Relaxed structures from a DFT study of a single Ru adatom on Ru(0001) with Pd in a quarter of its top layer

They can include metastable forms and reference structures, such as a clean host or a free molecule. Learned potentials proposed many of the starting structures, and made any amorphous part.

A clean slab (Pd4Ru60), relaxed in r2SCAN+rVV10 with the first 32 atoms held:
64
Lattice="10.7864 0 0 5.3932 9.3413 0 0 0 21.9" pbc="T T F"
Ru 0 0 2
Ru 2.697 0 2
Ru 5.393 0 2
Ru 8.09 0 2
Ru 1.348 2.335 2
Ru 4.045 2.335 2
Ru 6.742 2.335 2
Ru 9.438 2.335 2
Ru 2.697 4.671 2
Ru 5.393 4.671 2
Ru 8.09 4.671 2
Ru 10.786 4.671 2
Ru 4.045 7.006 2
Ru 6.742 7.006 2
Ru 9.438 7.006 2
Ru 12.135 7.006 2
Ru 2.697 1.557 4.127
Ru 5.393 1.557 4.127
Ru 8.09 1.557 4.127
Ru 10.786 1.557 4.127
Ru 4.045 3.892 4.127
Ru 6.742 3.892 4.127
Ru 9.438 3.892 4.127
Ru 12.135 3.892 4.127
Ru 5.393 6.228 4.127
Ru 8.09 6.228 4.127
Ru 10.786 6.228 4.127
Ru 13.483 6.228 4.127
Ru 6.742 8.563 4.127
Ru 9.438 8.563 4.127
Ru 12.135 8.563 4.127
Ru 14.831 8.563 4.127
Ru 0 0 6.236
Ru 2.697 0.021 6.23
Ru 5.393 0 6.236
Ru 8.09 0.021 6.23
Ru 1.366 2.325 6.23
Ru 4.027 2.325 6.23
Ru 6.759 2.325 6.23
Ru 9.42 2.325 6.23
Ru 2.697 4.671 6.236
Ru 5.393 4.691 6.23
Ru 8.09 4.671 6.236
Ru 10.786 4.691 6.23
Ru 4.063 6.996 6.23
Ru 6.724 6.996 6.23
Ru 9.456 6.996 6.23
Ru 12.117 6.996 6.23
Ru 5.393 1.57 8.293
Ru 10.786 1.57 8.293
Ru 4.056 3.886 8.293
Ru 6.73 3.886 8.293
Ru 9.45 3.886 8.293
Ru 12.123 3.886 8.293
Ru 8.09 6.241 8.293
Ru 13.483 6.241 8.293
Ru 6.753 8.556 8.293
Ru 9.427 8.556 8.293
Ru 12.146 8.556 8.293
Ru 14.82 8.556 8.293
Pd 2.697 1.557 8.467
Pd 8.09 1.557 8.467
Pd 5.393 6.228 8.467
Pd 10.786 6.228 8.467

A clean slab (Pd4Ru60), relaxed in PBEsol with the first 32 atoms held:
64
Lattice="10.7644 0 0 5.3822 9.3222 0 0 0 21.8553" pbc="T T F"
Ru 0 0 1.996
Ru 2.691 0 1.996
Ru 5.382 0 1.996
Ru 8.073 0 1.996
Ru 1.346 2.33 1.996
Ru 4.037 2.33 1.996
Ru 6.728 2.33 1.996
Ru 9.419 2.33 1.996
Ru 2.691 4.661 1.996
Ru 5.382 4.661 1.996
Ru 8.073 4.661 1.996
Ru 10.764 4.661 1.996
Ru 4.037 6.992 1.996
Ru 6.728 6.992 1.996
Ru 9.419 6.992 1.996
Ru 12.11 6.992 1.996
Ru 2.691 1.554 4.118
Ru 5.382 1.554 4.118
Ru 8.073 1.554 4.118
Ru 10.764 1.554 4.118
Ru 4.037 3.884 4.118
Ru 6.728 3.884 4.118
Ru 9.419 3.884 4.118
Ru 12.11 3.884 4.118
Ru 5.382 6.215 4.118
Ru 8.073 6.215 4.118
Ru 10.764 6.215 4.118
Ru 13.456 6.215 4.118
Ru 6.728 8.545 4.118
Ru 9.419 8.545 4.118
Ru 12.11 8.545 4.118
Ru 14.801 8.545 4.118
Ru 0 0 6.223
Ru 2.691 0.017 6.219
Ru 5.382 0 6.223
Ru 8.073 0.017 6.219
Ru 1.36 2.322 6.219
Ru 4.022 2.322 6.219
Ru 6.742 2.322 6.219
Ru 9.404 2.322 6.219
Ru 2.691 4.661 6.223
Ru 5.382 4.678 6.219
Ru 8.073 4.661 6.223
Ru 10.764 4.678 6.219
Ru 4.051 6.983 6.219
Ru 6.713 6.983 6.219
Ru 9.433 6.983 6.219
Ru 12.095 6.983 6.219
Ru 5.382 1.566 8.28
Ru 10.764 1.566 8.28
Ru 4.047 3.878 8.28
Ru 6.717 3.878 8.28
Ru 9.43 3.878 8.28
Ru 12.099 3.878 8.28
Ru 8.073 6.227 8.28
Ru 13.456 6.227 8.28
Ru 6.739 8.539 8.28
Ru 9.408 8.539 8.28
Ru 12.121 8.539 8.28
Ru 14.79 8.539 8.28
Pd 2.691 1.554 8.441
Pd 8.073 1.554 8.441
Pd 5.382 6.215 8.441
Pd 10.764 6.215 8.441

A clean slab (Pd4Ru60), relaxed in RPBE with the first 32 atoms held:
64
Lattice="10.9376 0 0 5.4688 9.4723 0 0 0 22.207" pbc="T T F"
Ru 0 0 2.028
Ru 2.734 0 2.028
Ru 5.469 0 2.028
Ru 8.203 0 2.028
Ru 1.367 2.368 2.028
Ru 4.102 2.368 2.028
Ru 6.836 2.368 2.028
Ru 9.57 2.368 2.028
Ru 2.734 4.736 2.028
Ru 5.469 4.736 2.028
Ru 8.203 4.736 2.028
Ru 10.938 4.736 2.028
Ru 4.102 7.104 2.028
Ru 6.836 7.104 2.028
Ru 9.57 7.104 2.028
Ru 12.305 7.104 2.028
Ru 2.734 1.579 4.184
Ru 5.469 1.579 4.184
Ru 8.203 1.579 4.184
Ru 10.938 1.579 4.184
Ru 4.102 3.947 4.184
Ru 6.836 3.947 4.184
Ru 9.57 3.947 4.184
Ru 12.305 3.947 4.184
Ru 5.469 6.315 4.184
Ru 8.203 6.315 4.184
Ru 10.938 6.315 4.184
Ru 13.672 6.315 4.184
Ru 6.836 8.683 4.184
Ru 9.57 8.683 4.184
Ru 12.305 8.683 4.184
Ru 15.039 8.683 4.184
Ru 0 0 6.322
Ru 2.734 0.02 6.316
Ru 5.469 0 6.322
Ru 8.203 0.02 6.316
Ru 1.385 2.358 6.316
Ru 4.084 2.358 6.316
Ru 6.853 2.358 6.316
Ru 9.553 2.358 6.316
Ru 2.734 4.736 6.322
Ru 8.203 4.736 6.322
Ru 5.469 4.756 6.316
Ru 10.938 4.756 6.316
Ru 4.119 7.094 6.316
Ru 6.819 7.094 6.316
Ru 9.588 7.094 6.316
Ru 12.287 7.094 6.316
Ru 5.469 1.592 8.406
Ru 10.938 1.592 8.406
Ru 4.113 3.94 8.406
Ru 6.825 3.94 8.406
Ru 9.582 3.94 8.406
Ru 12.294 3.94 8.406
Ru 8.203 6.328 8.406
Ru 13.672 6.328 8.406
Ru 6.847 8.676 8.406
Ru 9.559 8.676 8.406
Ru 12.316 8.676 8.406
Ru 15.028 8.676 8.406
Pd 2.734 1.579 8.6
Pd 8.203 1.579 8.6
Pd 5.469 6.315 8.6
Pd 10.938 6.315 8.6
